Relaxed structures: I4/mcm Hf2Si(001) on I-42m V3S(100)

2 cells of Hf2Si(001) on 2 of V3S(100), with [1-10] along [001]; the film is strained by +1.5% and −2.2% in the plane and +0.4% along its normal. The learned potential PET-MAD placed the film on the substrate, for up to three pairs of terminations. DFT then relaxed up to 6 Å on each side of the interface, with the rest of the substrate held and the rest of the film rigid, and the same atoms of each slab alone.

The interface (40 Hf, 24 S, 20 Si and 72 V atoms), relaxed in r2SCAN+rVV10:
156
Lattice="9.0424 0 0 0 9.3823 0 0 0 40.32" pbc="T T F"
V 0 0.001 7.035
V 4.521 0.001 7.035
S 2.261 9.378 7.15
S 6.782 9.378 7.15
V 1.123 2.474 7.731
V 5.644 2.474 7.731
V 3.398 6.916 7.724
V 7.92 6.916 7.724
S 0.003 4.7 7.954
S 4.524 4.7 7.954
V 3.402 1.756 8.34
V 7.923 1.756 8.34
V 1.116 7.619 8.336
V 5.637 7.619 8.336
V 2.265 4.687 8.757
V 6.786 4.687 8.757
V 1.124 0.779 9.353
V 5.645 0.779 9.353
V 3.396 8.6 9.352
V 7.917 8.6 9.352
S 2.22 2.736 10.069
S 6.741 2.736 10.069
V 4.481 3.373 10.099
V 9.002 3.373 10.099
V 0.04 6.009 10.103
V 4.561 6.009 10.103
S 2.302 6.64 10.067
S 6.824 6.64 10.067
V 3.451 0.912 10.992
V 7.972 0.912 10.992
V 1.072 8.467 10.991
V 5.593 8.467 10.991
V 2.259 4.687 11.428
V 6.78 4.687 11.428
V 1.165 1.898 11.987
V 5.686 1.898 11.987
V 3.355 7.482 11.987
V 7.877 7.482 11.987
S 0 4.691 12.07
S 4.521 4.691 12.07
S 2.261 0 12.788
S 6.782 0 12.788
V 3.428 2.813 12.896
V 7.949 2.813 12.896
V 1.093 6.569 12.896
V 5.615 6.569 12.896
V 0 0 13.439
V 4.521 0 13.439
V 1.185 3.834 13.918
V 5.707 3.834 13.918
V 3.336 5.548 13.918
V 7.857 5.548 13.918
V 2.261 1.335 14.774
V 6.782 1.335 14.774
S 0 1.987 14.774
S 4.521 1.987 14.774
S 0 7.396 14.774
S 4.521 7.396 14.774
V 2.261 8.047 14.774
V 6.782 8.047 14.774
V 3.337 3.842 15.63
V 7.85 3.843 15.622
V 1.195 5.542 15.628
V 5.713 5.536 15.622
V 4.502 9.379 16.126
V 9.04 9.381 16.119
V 1.105 2.83 16.629
V 5.599 2.818 16.644
V 3.437 6.53 16.634
V 7.975 6.552 16.644
S 2.239 0.079 16.773
S 6.762 9.338 16.77
V 7.891 1.884 17.521
S 0.005 4.679 17.46
S 4.532 4.696 17.478
V 5.693 7.392 17.599
V 1.205 7.474 17.573
V 3.331 1.963 17.657
V 2.235 4.665 18.206
V 6.809 4.702 18.188
V 5.574 0.861 18.573
V 1.115 1.007 18.645
V 3.364 8.505 18.572
V 7.943 8.482 18.622
V 8.957 6.015 19.349
S 6.791 2.691 19.416
V 0.053 3.341 19.404
V 4.645 3.362 19.405
V 4.399 6.003 19.428
S 2.186 6.62 19.611
S 6.8 6.579 19.648
S 2.344 2.923 19.872
V 5.402 8.336 19.99
V 1.014 8.65 20.034
V 3.502 0.911 20.219
V 7.957 0.885 20.231
Hf 1.127 4.933 21.687
Hf 1.058 1.764 21.751
Hf 7.112 3.388 21.818
Hf 2.866 7.95 21.767
Hf 8.312 7.914 21.763
Hf 5.587 0.243 22.048
Hf 4.054 3.36 22.011
Hf 5.55 6.429 22.036
Si 7.893 0.994 23.041
Si 3.28 0.963 23.079
Si 7.917 5.628 23.176
Si 3.286 5.671 23.227
Hf 1.062 0.082 24.468
Hf 5.591 1.884 24.466
Hf 2.473 3.306 24.473
Hf 8.675 3.301 24.471
Hf 5.598 4.756 24.494
Hf 1.067 6.568 24.482
Hf 4.134 8.015 24.495
Hf 7.044 8.016 24.478
Si 3.319 0.979 25.792
Si 7.85 0.976 25.793
Si 3.317 5.661 25.782
Si 7.861 5.657 25.773
Hf 5.585 0.072 27.056
Hf 1.066 1.869 27.052
Hf 4.156 3.319 27.055
Hf 7.018 3.322 27.053
Hf 1.064 4.763 27.056
Hf 5.587 6.561 27.052
Hf 2.496 8.013 27.053
Hf 8.677 8.01 27.055
Si 3.325 0.973 28.348
Si 7.848 0.974 28.346
Si 3.327 5.665 28.346
Si 7.846 5.664 28.348
Hf 1.064 0.07 29.663
Hf 5.584 1.875 29.657
Hf 2.494 3.321 29.659
Hf 8.677 3.319 29.659
Hf 5.585 4.762 29.663
Hf 1.063 6.566 29.657
Hf 4.156 8.01 29.659
Hf 7.015 8.012 29.659
Si 3.325 0.975 30.941
Si 7.844 0.974 30.94
Si 3.323 5.665 30.94
Si 7.846 5.666 30.941
Hf 5.585 0.164 32.246
Hf 1.063 1.78 32.247
Hf 1.063 4.855 32.246
Hf 5.585 6.471 32.247
Hf 4.041 3.322 32.263
Hf 7.127 3.32 32.265
Hf 2.606 8.011 32.265
Hf 8.562 8.013 32.263
Si 3.328 0.974 33.397
Si 7.843 0.976 33.399
Si 3.322 5.667 33.399
Si 7.849 5.666 33.397

The slab of I-42m V3S(100) alone (24 S and 72 V atoms), relaxed in r2SCAN+rVV10:
96
Lattice="9.0424 0 0 0 9.3823 0 0 0 26.88" pbc="T T F"
V 0 0.001 6.911
V 4.521 0.001 6.911
S 2.261 9.378 7.026
S 6.782 9.378 7.026
V 1.123 2.474 7.607
V 5.644 2.474 7.607
V 3.398 6.916 7.6
V 7.92 6.916 7.6
S 0.003 4.7 7.83
S 4.524 4.7 7.83
V 3.402 1.756 8.216
V 7.923 1.756 8.216
V 1.116 7.619 8.212
V 5.637 7.619 8.212
V 2.265 4.687 8.633
V 6.786 4.687 8.633
V 1.124 0.779 9.229
V 5.645 0.779 9.229
V 3.396 8.6 9.228
V 7.917 8.6 9.228
S 2.22 2.736 9.945
S 6.741 2.736 9.945
S 2.302 6.64 9.943
S 6.824 6.64 9.943
V 4.481 3.373 9.975
V 9.002 3.373 9.975
V 0.04 6.009 9.979
V 4.561 6.009 9.979
V 3.451 0.912 10.868
V 7.972 0.912 10.868
V 1.072 8.467 10.867
V 5.593 8.467 10.867
V 2.259 4.687 11.304
V 6.78 4.687 11.304
V 1.165 1.898 11.863
V 5.686 1.898 11.863
S 0 4.691 11.946
S 4.521 4.691 11.946
V 3.355 7.482 11.863
V 7.877 7.482 11.863
S 2.261 0 12.664
S 6.782 0 12.664
V 3.428 2.813 12.772
V 7.949 2.813 12.772
V 1.093 6.569 12.772
V 5.615 6.569 12.772
V 0 0 13.315
V 4.521 0 13.315
V 1.185 3.834 13.794
V 5.707 3.834 13.794
V 3.336 5.548 13.794
V 7.857 5.548 13.794
V 2.261 1.335 14.65
V 6.782 1.335 14.65
S 0 1.987 14.65
S 4.521 1.987 14.65
S 0 7.396 14.65
S 4.521 7.396 14.65
V 2.261 8.047 14.65
V 6.782 8.047 14.65
V 3.337 3.851 15.504
V 7.858 3.851 15.504
V 1.185 5.532 15.502
V 5.707 5.532 15.502
V 0 0 15.992
V 4.521 0 15.992
V 1.094 2.832 16.494
V 5.615 2.832 16.494
V 3.425 6.553 16.494
V 7.946 6.553 16.494
S 2.26 9.381 16.631
S 6.781 9.381 16.631
S 0.002 4.696 17.362
S 4.524 4.696 17.362
V 3.385 1.949 17.502
V 7.906 1.949 17.502
V 1.134 7.431 17.503
V 5.656 7.431 17.503
V 2.262 4.691 18.075
V 6.783 4.691 18.075
V 1.134 0.844 18.531
V 5.655 0.844 18.531
V 3.386 8.537 18.53
V 7.908 8.537 18.53
V 0.008 3.215 19.15
V 4.529 3.215 19.15
V 4.513 6.17 19.157
V 9.034 6.17 19.157
S 2.268 2.801 19.53
S 6.79 2.801 19.53
S 2.253 6.579 19.532
S 6.774 6.579 19.532
V 3.408 0.821 20.014
V 7.929 0.821 20.014
V 1.116 8.559 20.018
V 5.637 8.559 20.018

The strained slab of I4/mcm Hf2Si(001) alone (40 Hf and 20 Si atoms), relaxed in r2SCAN+rVV10:
60
Lattice="9.0424 0 0 0 9.3823 0 0 0 25.6" pbc="T T F"
Hf 8.515 0.743 7.071
Hf 2.536 2.22 7.087
Hf 5.452 2.221 7.087
Hf 8.515 3.7 7.071
Hf 3.994 5.433 7.071
Hf 0.93 6.911 7.087
Hf 7.057 6.911 7.087
Hf 3.994 8.39 7.071
Si 1.733 4.566 8.26
Si 6.254 4.566 8.261
Si 1.733 9.257 8.26
Si 6.255 9.257 8.26
Hf 3.994 0.766 9.574
Hf 0.91 2.221 9.574
Hf 7.078 2.221 9.574
Hf 3.994 3.675 9.574
Hf 8.515 5.457 9.574
Hf 2.557 6.912 9.574
Hf 5.431 6.912 9.574
Hf 8.515 8.367 9.574
Si 1.732 4.566 10.901
Si 6.255 4.567 10.9
Si 1.734 9.258 10.9
Si 6.253 9.257 10.901
Hf 8.515 0.772 12.181
Hf 2.563 2.221 12.185
Hf 5.425 2.224 12.183
Hf 8.514 3.665 12.186
Hf 3.994 5.463 12.181
Hf 0.904 6.915 12.183
Hf 7.084 6.912 12.185
Hf 3.992 8.356 12.186
Si 1.734 4.567 13.476
Si 6.253 4.566 13.478
Si 1.732 9.258 13.478
Si 6.255 9.259 13.476
Hf 3.992 0.777 14.786
Hf 0.901 2.223 14.789
Hf 7.084 2.221 14.789
Hf 3.992 3.664 14.792
Hf 8.513 5.468 14.786
Hf 2.563 6.912 14.789
Hf 5.422 6.914 14.789
Hf 8.514 8.355 14.792
Si 1.73 4.567 16.07
Si 6.253 4.568 16.07
Si 1.732 9.259 16.07
Si 6.252 9.258 16.07
Hf 8.513 0.682 17.377
Hf 2.448 2.224 17.393
Hf 5.534 2.223 17.395
Hf 8.513 3.758 17.375
Hf 3.992 5.373 17.377
Hf 1.013 6.914 17.395
Hf 6.969 6.915 17.393
Hf 3.992 8.449 17.375
Si 1.729 4.57 18.529
Si 6.256 4.568 18.527
Si 1.735 9.259 18.527
Si 6.25 9.261 18.529

The interface (40 Hf, 24 S, 20 Si and 72 V atoms), relaxed in r2SCAN+rVV10:
156
Lattice="9.0424 0 0 0 9.3823 0 0 0 40.32" pbc="T T F"
S 0.004 4.671 6.952
S 4.526 4.671 6.952
V 1.082 8.015 7.242
V 5.603 8.015 7.242
V 3.448 1.382 7.252
V 7.969 1.382 7.252
V 2.266 4.675 7.742
V 6.787 4.675 7.742
V 1.091 0.825 8.166
V 5.613 0.825 8.166
V 3.438 8.558 8.157
V 7.959 8.558 8.157
S 2.278 2.684 8.895
S 6.8 2.684 8.895
V 4.52 3.302 8.921
V 9.041 3.302 8.921
V 0.012 6.075 8.899
V 4.533 6.075 8.899
S 2.256 6.689 8.865
S 6.777 6.689 8.865
V 3.458 0.866 9.862
V 7.98 0.866 9.862
V 1.072 8.505 9.854
V 5.593 8.505 9.854
V 2.258 4.693 10.242
V 6.779 4.693 10.242
V 1.189 1.91 10.832
V 5.71 1.91 10.832
V 3.337 7.456 10.819
V 7.858 7.456 10.819
S -0.001 4.703 10.873
S 4.521 4.703 10.873
V 3.434 2.835 11.737
V 7.956 2.835 11.737
V 1.09 6.555 11.745
V 5.611 6.555 11.745
S 2.263 9.373 11.662
S 6.784 9.373 11.662
V 0 0 12.263
V 4.521 0 12.263
V 1.185 3.834 12.742
V 5.707 3.834 12.742
V 3.336 5.548 12.742
V 7.857 5.548 12.742
V 2.261 1.335 13.599
V 6.782 1.335 13.599
S 0 1.987 13.599
S 4.521 1.987 13.599
S 0 7.396 13.599
S 4.521 7.396 13.599
V 2.261 8.047 13.599
V 6.782 8.047 13.599
V 3.336 3.834 14.456
V 7.857 3.834 14.456
V 1.185 5.548 14.456
V 5.707 5.548 14.456
V 0 0 14.934
V 4.521 0 14.934
V 7.956 6.502 15.436
V 5.63 2.745 15.473
V 1.133 2.768 15.464
V 3.467 6.515 15.5
S 2.289 0.107 15.599
S 6.752 0.177 15.596
S 4.5 4.53 16.347
S 9.016 4.548 16.311
V 1.195 7.557 16.256
V 5.738 7.583 16.317
V 7.89 2.016 16.497
V 3.373 1.933 16.591
V 2.231 4.588 16.971
V 6.773 4.656 16.972
V 7.999 8.58 17.282
V 1.095 0.892 17.425
V 3.51 8.543 17.429
V 5.617 0.903 17.523
V 9.027 6.053 18.059
S 2.288 6.631 18.051
V 4.573 6.046 18.15
S 6.801 6.761 18.161
V 0.018 3.343 18.44
S 6.75 2.803 18.477
V 4.473 3.325 18.532
S 2.269 2.59 18.628
V 1.198 8.498 18.95
V 8.011 0.987 19.099
V 5.697 8.581 19.315
V 3.451 0.613 19.394
V 2.115 4.744 19.553
V 6.905 4.915 19.633
V 8.17 7.893 19.811
V 3.398 7.256 19.948
V 0.905 1.449 20.231
S 4.517 5.065 20.235
V 5.688 1.668 20.298
S 0.027 5.731 20.312
Hf 3.075 2.436 21.72
Hf 8.895 3.76 21.833
Hf 1.529 8.418 21.848
Hf 7.541 0.405 21.919
Hf 4.572 8.588 21.984
Hf 5.93 3.953 22.11
Hf 2.927 5.435 22.15
Hf 7.456 6.832 22.112
Si 0.776 1.454 22.992
Si 5.262 1.525 23.089
Si 0.686 6.139 23.373
Si 5.2 6.224 23.39
Hf 2.987 0.63 24.492
Hf 7.53 2.325 24.487
Hf 1.512 3.772 24.519
Hf 8.945 8.523 24.544
Hf 4.384 3.816 24.574
Hf 7.476 5.226 24.614
Hf 2.958 7.118 24.612
Hf 6.072 8.55 24.574
Si 0.724 1.469 25.884
Si 5.245 1.489 25.875
Si 0.71 6.158 25.865
Si 5.229 6.18 25.876
Hf 7.495 0.578 27.144
Hf 2.976 2.376 27.139
Hf 6.066 3.825 27.143
Hf 8.928 3.829 27.141
Hf 2.974 5.269 27.144
Hf 7.497 7.067 27.139
Hf 1.545 8.517 27.143
Hf 4.406 8.52 27.141
Si 0.715 1.481 28.434
Si 5.234 1.48 28.436
Si 0.713 6.171 28.436
Si 5.237 6.172 28.434
Hf 7.494 2.382 29.744
Hf 1.545 3.825 29.747
Hf 4.404 3.827 29.747
Hf 2.973 7.073 29.744
Hf 6.066 8.517 29.747
Hf 8.925 8.518 29.747
Hf 2.974 0.577 29.75
Hf 7.495 5.268 29.75
Si 0.712 1.48 31.028
Si 5.235 1.481 31.029
Si 0.714 6.172 31.029
Si 5.233 6.172 31.028
Hf 7.495 0.671 32.333
Hf 2.973 2.286 32.335
Hf 2.973 5.362 32.333
Hf 7.495 6.977 32.335
Hf 5.951 3.828 32.351
Hf 9.037 3.827 32.353
Hf 1.43 8.519 32.351
Hf 4.516 8.518 32.353
Si 0.711 1.483 33.487
Si 5.238 1.481 33.485
Si 0.717 6.172 33.485
Si 5.232 6.174 33.487

The slab of I-42m V3S(100) alone (24 S and 72 V atoms), relaxed in r2SCAN+rVV10:
96
Lattice="9.0424 0 0 0 9.3823 0 0 0 26.88" pbc="T T F"
S 0.004 4.671 6.783
S 4.526 4.671 6.783
V 3.448 1.382 7.083
V 7.969 1.382 7.083
V 1.082 8.015 7.073
V 5.603 8.015 7.073
V 2.266 4.675 7.573
V 6.787 4.675 7.573
V 1.091 0.825 7.997
V 5.613 0.825 7.997
V 3.438 8.558 7.988
V 7.959 8.558 7.988
S 2.278 2.684 8.726
S 6.8 2.684 8.726
V 0.012 6.075 8.73
V 4.533 6.075 8.73
S 2.256 6.689 8.696
S 6.777 6.689 8.696
V 4.52 3.302 8.752
V 9.041 3.302 8.752
V 3.458 0.866 9.693
V 7.98 0.866 9.693
V 1.072 8.505 9.685
V 5.593 8.505 9.685
V 2.258 4.693 10.073
V 6.779 4.693 10.073
V 3.337 7.456 10.65
V 7.858 7.456 10.65
V 1.189 1.91 10.664
V 5.71 1.91 10.664
S -0.001 4.703 10.704
S 4.521 4.703 10.704
S 2.263 9.373 11.493
S 6.784 9.373 11.493
V 3.434 2.835 11.568
V 7.956 2.835 11.568
V 1.09 6.555 11.576
V 5.611 6.555 11.576
V 0 0 12.094
V 4.521 0 12.094
V 1.185 3.834 12.573
V 5.707 3.834 12.573
V 3.336 5.548 12.573
V 7.857 5.548 12.573
V 2.261 1.335 13.43
V 6.782 1.335 13.43
S 0 1.987 13.43
S 4.521 1.987 13.43
S 0 7.396 13.43
S 4.521 7.396 13.43
V 2.261 8.047 13.43
V 6.782 8.047 13.43
V 3.336 3.834 14.287
V 7.857 3.834 14.287
V 1.185 5.548 14.287
V 5.707 5.548 14.287
V 0 0 14.765
V 4.521 0 14.765
V 1.09 2.758 15.31
V 5.611 2.758 15.31
V 3.471 6.513 15.313
V 7.992 6.513 15.313
S 2.267 0.127 15.413
S 6.788 0.127 15.413
V 1.22 7.55 16.107
V 5.741 7.549 16.107
S 4.495 4.559 16.17
S 9.016 4.559 16.17
V 3.336 1.988 16.364
V 7.857 1.988 16.364
V 2.224 4.645 16.836
V 6.745 4.645 16.836
V 3.5 8.569 17.191
V 8.021 8.569 17.191
V 1.095 0.873 17.278
V 5.616 0.873 17.278
S 2.29 6.712 17.934
S 6.811 6.712 17.934
V 4.516 6.081 17.992
V 9.037 6.081 17.992
V 0.004 3.348 18.31
V 4.525 3.348 18.31
S 2.265 2.679 18.403
S 6.787 2.679 18.403
V 1.121 8.443 18.887
V 5.642 8.443 18.887
V 3.463 0.76 19
V 7.985 0.76 19
V 2.157 4.848 19.301
V 6.678 4.848 19.301
V 3.639 7.508 19.723
V 8.16 7.509 19.723
V 1.036 1.273 19.856
V 5.558 1.273 19.856
S 4.404 5.091 20.161
S 8.925 5.091 20.161

The interface (40 Hf, 24 S, 20 Si and 72 V atoms), relaxed in r2SCAN+rVV10:
156
Lattice="9.0424 0 0 0 9.3823 0 0 0 40.32" pbc="T T F"
V 1.182 3.915 7.1
V 5.703 3.915 7.1
V 3.349 5.465 7.098
V 7.87 5.465 7.098
S 4.501 1.897 7.556
S 9.022 1.897 7.556
S 0.04 7.477 7.566
S 4.561 7.477 7.566
V 2.226 1.499 7.975
V 6.747 1.499 7.975
V 2.316 7.888 7.981
V 6.837 7.888 7.981
V 3.383 3.826 8.599
V 7.904 3.826 8.599
V 1.152 5.55 8.601
V 5.674 5.55 8.601
V 4.519 0 9.023
V 9.041 0 9.023
V 1.099 2.731 9.627
V 5.62 2.731 9.627
V 3.43 6.644 9.618
V 7.952 6.644 9.618
S 2.258 0.006 9.717
S 6.779 0.006 9.717
S 0.007 4.694 10.465
S 4.528 4.694 10.465
V 3.366 1.847 10.606
V 7.887 1.847 10.606
V 1.157 7.535 10.597
V 5.678 7.535 10.597
V 2.266 4.689 11.07
V 6.787 4.689 11.07
V 1.07 0.84 11.582
V 5.591 0.84 11.582
V 3.448 8.542 11.578
V 7.97 8.542 11.578
S 2.261 2.704 12.419
S 6.782 2.704 12.419
V 0 3.356 12.419
V 4.521 3.356 12.419
V 0 6.027 12.419
V 4.521 6.027 12.419
S 2.261 6.678 12.419
S 6.782 6.678 12.419
V 3.446 0.857 13.276
V 7.967 0.857 13.276
V 1.075 8.526 13.276
V 5.596 8.526 13.276
V 2.261 4.691 13.755
V 6.782 4.691 13.755
V 1.167 1.878 14.298
V 5.689 1.878 14.298
V 3.354 7.504 14.298
V 7.875 7.504 14.298
S 0 4.691 14.406
S 4.521 4.691 14.406
S 2.281 0.044 15.108
S 6.784 9.368 15.112
V 3.427 2.784 15.231
V 7.96 2.812 15.239
V 1.083 6.551 15.239
V 5.628 6.581 15.196
V 0.015 0 15.788
V 4.532 9.358 15.797
V 5.728 3.797 16.178
V 3.331 5.533 16.227
V 1.199 3.828 16.279
V 7.888 5.563 16.285
V 2.334 8.046 17.005
V 6.809 1.302 17.077
S 4.506 1.913 17.117
S 0.037 2.002 17.086
S 4.548 7.352 17.133
S 0.065 7.458 17.132
V 6.802 8.015 17.086
V 2.241 1.274 17.197
V 5.714 5.435 17.826
V 3.313 3.815 17.873
V 7.88 3.808 18.021
V 1.22 5.609 18.036
V 8.908 0.152 18.492
V 4.644 9.323 18.459
V 5.739 2.939 18.77
V 3.3 6.427 18.913
V 8.024 6.744 19.044
V 0.938 2.717 19.196
V 1.603 8.052 19.19
S 6.837 8.857 19.351
V 3.579 1.859 19.479
V 5.49 7.019 19.579
S 4.504 4.578 19.816
S 9.04 4.818 19.84
V 7.079 1.651 19.931
S 1.67 0.723 20.171
V 2.253 4.391 20.381
V 6.74 4.921 20.368
Hf 3.948 8.872 21.432
Hf 8.68 0.67 21.717
Hf 0.911 6.892 21.652
Hf 5.277 2.604 21.782
Hf 4.055 5.852 21.928
Hf 6.971 7.217 21.924
Hf 8.545 3.6 21.96
Hf 2.381 2.28 22.058
Si 6.224 0.198 22.969
Si 1.753 4.72 23.026
Si 6.278 4.778 23.031
Si 1.775 9.278 23.189
Hf 3.991 0.937 24.398
Hf 7.028 2.408 24.425
Hf 3.989 3.876 24.412
Hf 8.518 5.606 24.383
Hf 2.529 7.028 24.416
Hf 5.41 7.114 24.442
Hf 8.482 8.519 24.373
Hf 0.853 2.344 24.463
Si 1.721 0.009 25.707
Si 6.237 0.053 25.713
Si 1.714 4.722 25.739
Si 6.247 4.744 25.729
Hf 8.498 0.933 26.988
Hf 2.545 2.383 26.991
Hf 5.407 2.386 26.989
Hf 8.496 3.827 26.993
Hf 3.976 5.625 26.988
Hf 0.886 7.077 26.989
Hf 7.066 7.074 26.991
Hf 3.975 8.518 26.993
Si 1.714 0.037 28.285
Si 6.237 0.038 28.282
Si 1.716 4.729 28.282
Si 6.235 4.728 28.285
Hf 3.974 0.939 29.593
Hf 0.883 2.385 29.595
Hf 7.066 2.383 29.595
Hf 3.975 3.825 29.599
Hf 8.495 5.63 29.593
Hf 2.545 7.074 29.595
Hf 5.404 7.076 29.595
Hf 8.496 8.517 29.599
Si 1.714 0.039 30.877
Si 6.234 0.038 30.876
Si 1.712 4.729 30.876
Si 6.236 4.73 30.877
Hf 8.495 0.844 32.183
Hf 2.43 2.386 32.2
Hf 5.516 2.384 32.201
Hf 8.495 3.919 32.182
Hf 3.974 5.535 32.183
Hf 0.995 7.075 32.201
Hf 6.952 7.077 32.2
Hf 3.974 8.611 32.182
Si 1.717 0.038 33.333
Si 6.232 0.04 33.336
Si 1.711 4.731 33.336
Si 6.238 4.729 33.333

The slab of I-42m V3S(100) alone (24 S and 72 V atoms), relaxed in r2SCAN+rVV10:
96
Lattice="9.0424 0 0 0 9.3823 0 0 0 26.88" pbc="T T F"
V 1.182 3.915 6.806
V 5.703 3.915 6.806
V 3.349 5.465 6.803
V 7.87 5.465 6.803
S 4.501 1.897 7.262
S 9.022 1.897 7.262
S 0.04 7.477 7.272
S 4.561 7.477 7.272
V 2.226 1.499 7.681
V 6.747 1.499 7.681
V 2.316 7.888 7.686
V 6.837 7.888 7.686
V 3.383 3.826 8.305
V 7.904 3.826 8.305
V 1.152 5.55 8.306
V 5.674 5.55 8.306
V 4.519 0 8.729
V 9.041 0 8.729
V 1.099 2.731 9.333
V 5.62 2.731 9.333
V 3.43 6.644 9.324
V 7.952 6.644 9.324
S 2.258 0.006 9.423
S 6.779 0.006 9.423
S 0.007 4.694 10.17
S 4.528 4.694 10.17
V 3.366 1.847 10.312
V 7.887 1.847 10.312
V 1.157 7.535 10.303
V 5.678 7.535 10.303
V 2.266 4.689 10.776
V 6.787 4.689 10.776
V 1.07 0.84 11.288
V 5.591 0.84 11.288
V 3.448 8.542 11.284
V 7.97 8.542 11.284
S 2.261 2.704 12.125
S 6.782 2.704 12.125
V 0 3.356 12.125
V 4.521 3.356 12.125
V 0 6.027 12.125
V 4.521 6.027 12.125
S 2.261 6.678 12.125
S 6.782 6.678 12.125
V 3.446 0.857 12.982
V 7.967 0.857 12.982
V 1.075 8.526 12.982
V 5.596 8.526 12.982
V 2.261 4.691 13.461
V 6.782 4.691 13.461
V 1.167 1.878 14.004
V 5.689 1.878 14.004
V 3.354 7.504 14.004
V 7.875 7.504 14.004
S 0 4.691 14.112
S 4.521 4.691 14.112
S 2.266 0.028 14.811
S 6.769 0.006 14.829
V 1.117 6.558 14.878
V 5.608 6.562 14.909
V 3.442 2.793 14.963
V 7.969 2.812 14.97
V 4.519 0.014 15.512
V 9.034 0.028 15.479
V 5.702 3.795 15.948
V 3.315 5.541 15.918
V 7.834 5.547 15.934
V 1.175 3.847 15.97
S 4.514 7.417 16.738
S 9.026 7.413 16.653
V 6.785 8.016 16.774
V 2.254 8.107 16.778
V 2.261 1.318 16.862
V 6.792 1.273 16.928
S 4.498 1.972 16.908
S 9.033 1.975 16.863
V 3.308 3.889 17.637
V 5.675 5.507 17.593
V 7.865 3.904 17.69
V 1.15 5.689 17.723
V 0.072 9.291 18.116
V 4.547 9.358 18.199
V 3.311 6.495 18.476
V 1.089 3.005 18.632
V 5.631 3 18.612
V 7.959 6.765 18.645
S 6.9 8.951 19.006
V 7.742 1.775 19.149
V 3.163 1.853 19.101
V 2.375 8.803 19.107
V 5.539 7.075 19.322
S 8.989 4.885 19.699
S 4.47 4.833 19.757
V 6.733 4.837 19.86
V 2.21 4.873 19.87
S 0.944 1.099 20.114
